Relaxed surfaces of WO3 (P212121)

Miller indices refer to the conventional cell with roughly a = 7.3 Å, b = 5.4 Å, c = 5.4 Å. A slab's termination, or an adsorbate's site, needn't be the most stable one. Unless it was free, the lattice is the bulk crystal's, which may come from another functional.

A (100) slab (24 O and 8 W atoms), relaxed in r2SCAN:
32
Lattice="5.4105 0 0 0 5.4504 0 0 0 29.4326" pbc="T T F"
O 2.776 0.675 6.88
W 2.576 0.675 8.555
O 1.361 2.075 8.732
O 1.36 4.725 8.731
O 4.131 2.062 8.836
O 4.131 4.74 8.837
W 5.319 3.4 9.156
O 2.687 0.675 10.798
O 0.035 3.4 10.884
W 2.907 0.675 12.542
O 4.069 2.043 12.728
O 4.071 4.759 12.728
O 1.358 2.038 12.825
O 1.359 4.761 12.825
W 0.195 3.4 13.016
O 2.735 0.675 14.673
O 5.381 3.4 14.759
W 2.511 0.675 16.417
O 1.346 2.036 16.608
O 1.347 4.763 16.608
O 4.045 2.034 16.705
O 4.046 4.768 16.705
W 5.209 3.4 16.89
O 2.67 0.675 18.549
O 0.019 3.4 18.634
W 2.796 0.675 20.277
O 3.985 2.015 20.596
O 3.984 4.787 20.597
O 1.345 1.999 20.702
O 1.345 4.8 20.7
W 0.129 3.4 20.878
O 5.34 3.401 22.552

A (100) slab (24 O and 8 W atoms), relaxed in r2SCAN with the first 16 atoms held:
32
Lattice="5.4105 0 0 0 5.4504 0 0 0 27.8208" pbc="T T F"
O 3.025 1.341 11.037
O 5.091 4.066 11.062
O 1.364 0.088 12.649
O 1.558 2.836 12.653
W 0.342 4.106 12.831
W 3.047 1.345 12.935
O 4.264 2.614 13.113
O 4.069 5.363 13.117
O 2.386 1.384 14.704
O 0.319 4.109 14.729
O 4.047 2.638 16.316
O 3.852 5.339 16.32
W 5.069 4.07 16.498
W 2.364 1.38 16.602
O 1.147 0.111 16.78
O 1.342 2.813 16.784
O 2.431 1.34 7.273
O 0.119 4.068 7.256
W 5.218 4.064 8.94
W 2.469 1.34 8.983
O 3.966 2.695 9.009
O 3.966 5.436 9.013
O 1.258 2.714 9.31
O 1.259 5.418 9.309
O 2.882 1.298 18.542
O 5.128 4.028 18.531
W 2.689 1.288 20.301
W 5.341 4.024 20.283
O 1.317 5.381 20.331
O 1.316 2.655 20.641
O 4.023 2.657 20.554
O 4.023 5.383 20.797

A (010) slab (24 O and 8 W atoms), relaxed in r2SCAN with the first 12 atoms held:
32
Lattice="5.4105 0 0 0 7.3339 0 0 0 25.6835" pbc="T T F"
O 4.047 2.068 11.392
O 4.264 5.271 11.368
O 1.342 1.599 11.567
O 1.558 5.73 11.59
W 5.069 1.885 12.824
O 5.091 7.322 12.82
O 0.319 3.655 12.863
W 0.342 5.552 12.859
O 3.852 2.063 14.093
O 4.069 5.266 14.117
O 1.147 1.604 14.315
O 1.364 5.734 14.292
O 0.126 7.21 6.681
W 0.041 7.242 8.363
O 4.153 5.798 8.728
O 4.219 1.16 8.803
O 1.412 1.27 8.824
O 1.407 6.024 9.047
O 2.602 3.606 9.864
W 2.983 5.435 10.079
W 2.498 1.672 10.206
O 3.025 7.31 10.531
O 2.386 3.643 15.153
W 2.912 5.339 15.478
W 2.428 1.768 15.604
O 2.808 7.273 15.819
O 4.003 2.357 16.637
O 1.191 4.827 16.88
O 3.998 4.937 16.86
O 1.257 2.131 16.955
W 5.369 3.575 17.321
O 5.285 3.543 19.002

A (011) slab (36 O and 12 W atoms), relaxed in r2SCAN:
48
Lattice="7.6799 0 0 0 7.3339 0 0 0 26.3986" pbc="T T F"
O 3.06 5.477 7.061
O 6.908 5.509 7.061
W 3.123 5.494 8.743
W 6.965 5.499 8.744
O 2.944 0.085 8.987
O 6.799 0.085 9.018
O 2.958 3.576 9.026
O 6.785 3.575 8.994
O 1.083 5.491 9.039
O 4.923 5.503 9.032
O 0.962 1.836 9.366
O 4.801 1.822 9.357
W 2.735 1.824 9.61
W 6.574 1.834 9.608
O 3.009 5.518 11.091
O 6.841 5.483 11.09
O 2.848 1.8 11.331
O 6.678 1.85 11.331
W 3.118 5.481 12.823
W 6.957 5.512 12.823
O 4.883 5.309 13.04
O 1.043 5.683 13.032
O 2.717 3.665 13.173
O 6.926 3.66 13.216
O 3.085 7.332 13.226
O 6.557 7.327 13.182
O 0.919 1.642 13.359
O 4.759 2.016 13.366
W 2.684 1.814 13.575
W 6.525 1.845 13.576
O 2.955 5.466 15.067
O 6.805 5.517 15.068
O 6.641 1.816 15.308
O 2.793 1.851 15.308
W 3.067 5.49 16.789
W 6.909 5.501 16.79
O 1.001 5.489 17.041
O 4.84 5.503 17.032
O 0.879 1.837 17.366
O 4.719 1.824 17.359
O 2.858 3.752 17.411
O 6.683 3.752 17.38
O 2.845 7.243 17.372
O 6.697 7.242 17.405
W 2.679 1.827 17.655
W 6.518 1.832 17.655
O 2.742 1.81 19.338
O 6.574 1.842 19.338
